Relaxed structures from a DFT study of the etch step (*Ge)2(*SiH)GeH + HF(g) + H2O(g) → (*Ge)2(*SiH)GeF + H2(g) + H2O(g) (HF replacing H, with H2O as the proton's relay) on Si0.5Ge0.5(100)-(2×1), with one H on each dimer atom

They can include metastable forms and reference structures, such as a clean host or a free molecule. Learned potentials proposed many of the starting structures, and made any amorphous part.

A slab (FGe28H27OSi28), relaxed in r2SCAN+rVV10 with the first 32 atoms held:
85
Lattice="11.0667 0 0 0 11.0667 0 0 0 25" pbc="T T F"
H 3.598 0.842 6.015
H 9.121 0.841 6.005
H 4.704 1.916 6.021
H 10.257 1.954 6.036
H 0.807 3.582 6.037
H 6.372 3.599 6.016
H 1.93 4.685 6.029
H 7.483 4.721 6.046
H 9.133 6.326 6.044
H 3.584 6.371 6
H 4.724 7.489 6.036
H 10.237 7.505 6.044
H 0.831 9.102 6.049
H 6.342 9.119 6.042
H 1.928 10.234 6.016
H 7.467 10.225 6.018
Ge 2.767 0 6.959
Ge 8.3 0 6.959
Si 0 2.767 6.959
Ge 5.533 2.767 6.959
Ge 2.767 5.533 6.959
Si 8.3 5.533 6.959
Si 0 8.3 6.959
Si 5.533 8.3 6.959
Si 1.383 1.383 8.343
Ge 6.917 1.383 8.343
Si 4.15 4.15 8.343
Ge 9.683 4.15 8.343
Si 1.383 6.917 8.343
Si 6.917 6.917 8.343
Ge 4.15 9.683 8.343
Ge 9.683 9.683 8.343
Si 2.722 2.805 9.674
Si 0.049 5.509 9.702
Ge 5.534 5.533 9.72
Ge 2.753 8.279 9.741
Si 8.26 8.304 9.686
Si 5.55 11.049 9.713
Ge 11.065 0.046 9.763
Ge 8.333 2.741 9.789
Ge 4.116 1.382 10.983
Ge 9.663 6.898 10.982
Si 1.354 4.113 11.135
Si 6.936 4.167 11.061
Si 1.399 9.705 11.059
Si 9.72 1.402 11.234
Ge 4.162 6.919 11.219
Ge 6.915 9.675 11.165
Ge 5.528 2.781 12.358
Si 8.285 5.545 12.361
Ge 11.057 8.317 12.355
Si 2.767 11.064 12.363
Si 0.03 2.757 12.606
Ge 2.719 5.48 12.594
Si 5.546 8.315 12.624
Ge 8.349 11.066 12.643
Si 1.457 1.278 13.85
Si 6.986 6.852 13.83
Si 4.096 9.773 13.823
Ge 6.827 1.455 13.93
Ge 4.205 4.074 13.933
Ge 9.622 4.237 13.872
Ge 1.284 6.963 13.91
Si 9.798 9.605 13.911
Si 4.992 0.463 15.102
Si 6.022 5.11 15.086
Si 10.53 6.043 15.145
Ge 8.804 7.778 15.112
Ge 2.301 8.83 15.094
Si 0.561 10.539 15.07
Ge 3.253 2.183 15.16
Ge 7.731 3.375 15.155
F 10.582 2.276 16.322
H 5.369 0.044 16.49
H 5.678 5.523 16.479
H 10.873 5.663 16.545
H 8.377 8.173 16.542
H 2.697 8.49 16.539
H 0.276 10.848 16.498
H 9.94 1.633 16.617
H 2.847 2.529 16.597
H 8.055 3.084 16.628
H 7.928 0.703 16.764
H 9.015 10.683 16.813
O 8.826 0.527 17.066

A slab (FGe28H27OSi28), relaxed in r2SCAN+rVV10 with the first 32 atoms held:
85
Lattice="11.0667 0 0 0 11.0667 0 0 0 25" pbc="T T F"
H 3.598 0.842 6.015
H 9.121 0.841 6.005
H 4.704 1.916 6.021
H 10.257 1.954 6.036
H 0.807 3.582 6.037
H 6.372 3.599 6.016
H 1.93 4.685 6.029
H 7.483 4.721 6.046
H 9.133 6.326 6.044
H 3.584 6.371 6
H 4.724 7.489 6.036
H 10.237 7.505 6.044
H 0.831 9.102 6.049
H 6.342 9.119 6.042
H 1.928 10.234 6.016
H 7.467 10.225 6.018
Ge 2.767 0 6.959
Ge 8.3 0 6.959
Si 0 2.767 6.959
Ge 5.533 2.767 6.959
Ge 2.767 5.533 6.959
Si 8.3 5.533 6.959
Si 0 8.3 6.959
Si 5.533 8.3 6.959
Si 1.383 1.383 8.343
Ge 6.917 1.383 8.343
Si 4.15 4.15 8.343
Ge 9.683 4.15 8.343
Si 1.383 6.917 8.343
Si 6.917 6.917 8.343
Ge 4.15 9.683 8.343
Ge 9.683 9.683 8.343
Si 2.724 2.806 9.675
Si 0.051 5.511 9.703
Ge 5.534 5.533 9.72
Ge 2.754 8.278 9.742
Si 8.259 8.303 9.686
Si 5.549 11.047 9.714
Ge 11.065 0.047 9.761
Ge 8.334 2.741 9.787
Ge 4.116 1.383 10.986
Ge 9.662 6.897 10.983
Si 1.363 4.121 11.137
Si 6.935 4.165 11.06
Si 1.398 9.704 11.056
Si 9.721 1.404 11.231
Ge 4.162 6.917 11.22
Ge 6.908 9.668 11.166
Ge 5.536 2.776 12.361
Si 8.283 5.541 12.36
Ge 11.055 8.32 12.355
Si 2.763 11.063 12.362
Si 0.035 2.767 12.597
Ge 2.728 5.485 12.61
Si 5.54 8.305 12.634
Ge 8.343 11.065 12.63
Si 1.463 1.296 13.843
Si 6.987 6.84 13.838
Si 4.089 9.776 13.828
Ge 6.833 1.442 13.929
Ge 4.223 4.071 13.945
Ge 9.631 4.241 13.866
Ge 1.28 6.974 13.918
Si 9.777 9.604 13.9
Si 0.527 10.564 15.043
Si 5.004 0.454 15.103
Si 6.059 5.079 15.106
Si 10.521 6.054 15.144
Ge 8.798 7.783 15.111
Ge 2.28 8.854 15.103
Ge 3.271 2.173 15.157
Ge 7.771 3.331 15.161
F 0.072 2.903 16.285
H 5.361 0.032 16.491
H 5.712 5.494 16.498
H 8.373 8.169 16.54
H 0.203 10.915 16.465
H 2.876 2.508 16.602
H 8.152 2.992 16.611
H 10.857 5.698 16.55
H 2.668 8.524 16.556
H 10.714 2.446 17.01
H 10.167 0.655 17.781
O 10.05 1.541 18.148
H 10.563 1.548 18.962

A slab (FGe28H27OSi28), relaxed in r2SCAN+rVV10 with the first 32 atoms held:
85
Lattice="11.0667 0 0 0 11.0667 0 0 0 25" pbc="T T F"
H 3.598 0.842 6.015
H 9.121 0.841 6.005
H 4.704 1.916 6.021
H 10.257 1.954 6.036
H 0.807 3.582 6.037
H 6.372 3.599 6.016
H 1.93 4.685 6.029
H 7.483 4.721 6.046
H 9.133 6.326 6.044
H 3.584 6.371 6
H 4.724 7.489 6.036
H 10.237 7.505 6.044
H 0.831 9.102 6.049
H 6.342 9.119 6.042
H 1.928 10.234 6.016
H 7.467 10.225 6.018
Ge 2.767 0 6.959
Ge 8.3 0 6.959
Si 0 2.767 6.959
Ge 5.533 2.767 6.959
Ge 2.767 5.533 6.959
Si 8.3 5.533 6.959
Si 0 8.3 6.959
Si 5.533 8.3 6.959
Si 1.383 1.383 8.343
Ge 6.917 1.383 8.343
Si 4.15 4.15 8.343
Ge 9.683 4.15 8.343
Si 1.383 6.917 8.343
Si 6.917 6.917 8.343
Ge 4.15 9.683 8.343
Ge 9.683 9.683 8.343
Si 2.724 2.806 9.675
Si 0.048 5.513 9.703
Ge 5.533 5.534 9.722
Ge 2.756 8.278 9.74
Si 8.258 8.303 9.689
Si 5.55 11.044 9.713
Ge 11.065 0.046 9.76
Ge 8.333 2.743 9.787
Ge 4.117 1.379 10.981
Ge 9.663 6.899 10.988
Si 1.365 4.128 11.134
Si 6.934 4.165 11.061
Si 1.4 9.703 11.053
Si 9.715 1.4 11.228
Ge 4.164 6.921 11.223
Ge 6.905 9.664 11.171
Ge 5.536 2.768 12.356
Si 8.271 5.552 12.365
Ge 11.058 8.323 12.355
Si 2.769 11.056 12.358
Si 0.037 2.764 12.582
Ge 2.729 5.49 12.61
Si 5.536 8.307 12.649
Ge 8.343 11.058 12.632
Si 1.46 1.286 13.824
Ge 9.63 4.241 13.849
Si 4.079 9.777 13.843
Ge 6.821 1.427 13.929
Ge 4.223 4.067 13.93
Si 6.984 6.844 13.865
Ge 1.296 6.993 13.925
Si 9.789 9.61 13.899
Si 4.991 0.454 15.121
Ge 3.259 2.179 15.144
Ge 7.763 3.326 15.139
Si 6.043 5.074 15.109
Si 10.52 6.065 15.117
Ge 8.8 7.803 15.119
Ge 2.268 8.878 15.133
Si 0.51 10.59 15.071
H 5.349 0.043 16.509
H 5.672 5.441 16.504
H 10.849 5.664 16.524
H 8.414 8.201 16.547
H 0.155 11.002 16.461
H 2.832 2.535 16.576
H 8.175 2.992 16.593
H 2.667 8.532 16.574
H 7.934 4.819 17.797
H 9.017 5.901 17.806
F 6.337 7.52 17.921
H 6.998 6.848 18.026
O 8.154 5.679 18.174

A slab (FGe28H27OSi28), relaxed in r2SCAN+rVV10 with the first 32 atoms held:
85
Lattice="11.0667 0 0 0 11.0667 0 0 0 25" pbc="T T F"
H 3.598 0.842 6.015
H 9.121 0.841 6.005
H 4.704 1.916 6.021
H 10.257 1.954 6.036
H 0.807 3.582 6.037
H 6.372 3.599 6.016
H 1.93 4.685 6.029
H 7.483 4.721 6.046
H 9.133 6.326 6.044
H 3.584 6.371 6
H 4.724 7.489 6.036
H 10.237 7.505 6.044
H 0.831 9.102 6.049
H 6.342 9.119 6.042
H 1.928 10.234 6.016
H 7.467 10.225 6.018
Ge 2.767 0 6.959
Ge 8.3 0 6.959
Si 0 2.767 6.959
Ge 5.533 2.767 6.959
Ge 2.767 5.533 6.959
Si 8.3 5.533 6.959
Si 0 8.3 6.959
Si 5.533 8.3 6.959
Si 1.383 1.383 8.343
Ge 6.917 1.383 8.343
Si 4.15 4.15 8.343
Ge 9.683 4.15 8.343
Si 1.383 6.917 8.343
Si 6.917 6.917 8.343
Ge 4.15 9.683 8.343
Ge 9.683 9.683 8.343
Si 2.724 2.805 9.673
Si 0.048 5.512 9.702
Ge 5.534 5.533 9.72
Ge 2.753 8.279 9.741
Si 8.26 8.306 9.687
Si 5.553 11.048 9.714
Ge 11.064 0.045 9.762
Ge 8.332 2.74 9.789
Ge 4.12 1.384 10.981
Ge 9.666 6.903 10.984
Si 1.359 4.119 11.13
Si 6.93 4.162 11.061
Si 1.393 9.698 11.059
Si 9.71 1.393 11.234
Ge 4.165 6.922 11.218
Ge 6.923 9.681 11.17
Si 2.775 11.053 12.35
Ge 5.537 2.766 12.367
Si 8.276 5.55 12.352
Ge 11.043 8.329 12.37
Si 0.029 2.757 12.584
Ge 2.721 5.484 12.593
Si 5.551 8.317 12.622
Ge 8.349 0 12.666
Si 1.459 1.27 13.821
Ge 9.615 4.236 13.85
Si 6.992 6.858 13.832
Si 4.103 9.777 13.822
Ge 4.214 4.083 13.926
Ge 1.29 6.972 13.907
Si 9.792 9.612 13.944
Ge 6.83 1.449 13.957
Si 4.999 0.452 15.12
Ge 3.263 2.176 15.129
Si 6.031 5.117 15.087
Si 10.522 6.053 15.12
Ge 8.795 7.787 15.134
Ge 2.31 8.838 15.093
Si 0.566 10.54 15.074
Ge 7.725 3.371 15.157
F 8.923 0.612 16.332
H 5.327 0.04 16.515
H 5.682 5.528 16.479
H 10.867 5.633 16.517
H 2.708 8.496 16.538
H 0.334 10.895 16.501
H 9.575 1.265 16.588
H 2.814 2.519 16.568
H 8.089 3.117 16.627
H 10.504 3.27 16.632
H 8.371 8.131 16.567
H 0.524 2.179 16.709
O 10.684 2.384 16.971

A slab (FGe28H23Si28), relaxed in r2SCAN+rVV10 with the first 32 atoms held:
80
Lattice="11.0667 0 0 0 11.0667 0 0 0 25" pbc="T T F"
H 3.598 0.842 6.015
H 9.121 0.841 6.005
H 4.704 1.916 6.021
H 10.257 1.954 6.036
H 0.807 3.582 6.037
H 6.372 3.599 6.016
H 1.93 4.685 6.029
H 7.483 4.721 6.046
H 9.133 6.326 6.044
H 3.584 6.371 6
H 4.724 7.489 6.036
H 10.237 7.505 6.044
H 0.831 9.102 6.049
H 6.342 9.119 6.042
H 1.928 10.234 6.016
H 7.467 10.225 6.018
Ge 2.767 0 6.959
Ge 8.3 0 6.959
Si 0 2.767 6.959
Ge 5.533 2.767 6.959
Ge 2.767 5.533 6.959
Si 8.3 5.533 6.959
Si 0 8.3 6.959
Si 5.533 8.3 6.959
Si 1.383 1.383 8.343
Ge 6.917 1.383 8.343
Si 4.15 4.15 8.343
Ge 9.683 4.15 8.343
Si 1.383 6.917 8.343
Si 6.917 6.917 8.343
Ge 4.15 9.683 8.343
Ge 9.683 9.683 8.343
Si 2.728 2.806 9.674
Si 0.049 5.512 9.702
Ge 5.533 5.534 9.723
Ge 2.753 8.279 9.742
Si 8.258 8.301 9.687
Si 5.55 11.048 9.714
Ge 11.064 0.046 9.76
Ge 8.332 2.741 9.787
Ge 4.12 1.384 10.988
Ge 9.664 6.899 10.987
Si 1.37 4.127 11.13
Si 6.934 4.164 11.062
Si 1.395 9.702 11.055
Si 9.714 1.399 11.23
Ge 4.161 6.921 11.223
Ge 6.905 9.664 11.164
Ge 5.537 2.778 12.371
Si 8.277 5.545 12.362
Ge 11.052 8.325 12.362
Si 2.767 11.058 12.356
Si 0.044 2.762 12.574
Ge 2.723 5.494 12.613
Si 5.535 8.312 12.64
Ge 8.343 11.05 12.63
Si 1.458 1.286 13.823
Ge 9.658 4.246 13.847
Si 6.986 6.849 13.846
Si 4.075 9.776 13.839
Ge 6.819 1.406 13.932
Ge 4.215 4.078 13.948
Ge 1.282 6.988 13.926
Si 9.782 9.606 13.913
Si 4.981 0.453 15.121
Ge 7.754 3.342 15.089
Si 6.036 5.105 15.114
Si 10.525 6.058 15.144
Ge 8.797 7.786 15.126
Ge 2.26 8.877 15.124
Si 0.506 10.593 15.075
Ge 3.253 2.18 15.151
H 5.338 0.037 16.507
H 5.728 5.482 16.523
H 10.869 5.657 16.537
H 0.161 11.005 16.467
H 2.825 2.525 16.584
H 8.371 8.159 16.553
H 2.662 8.534 16.567
F 8.215 2.965 16.746
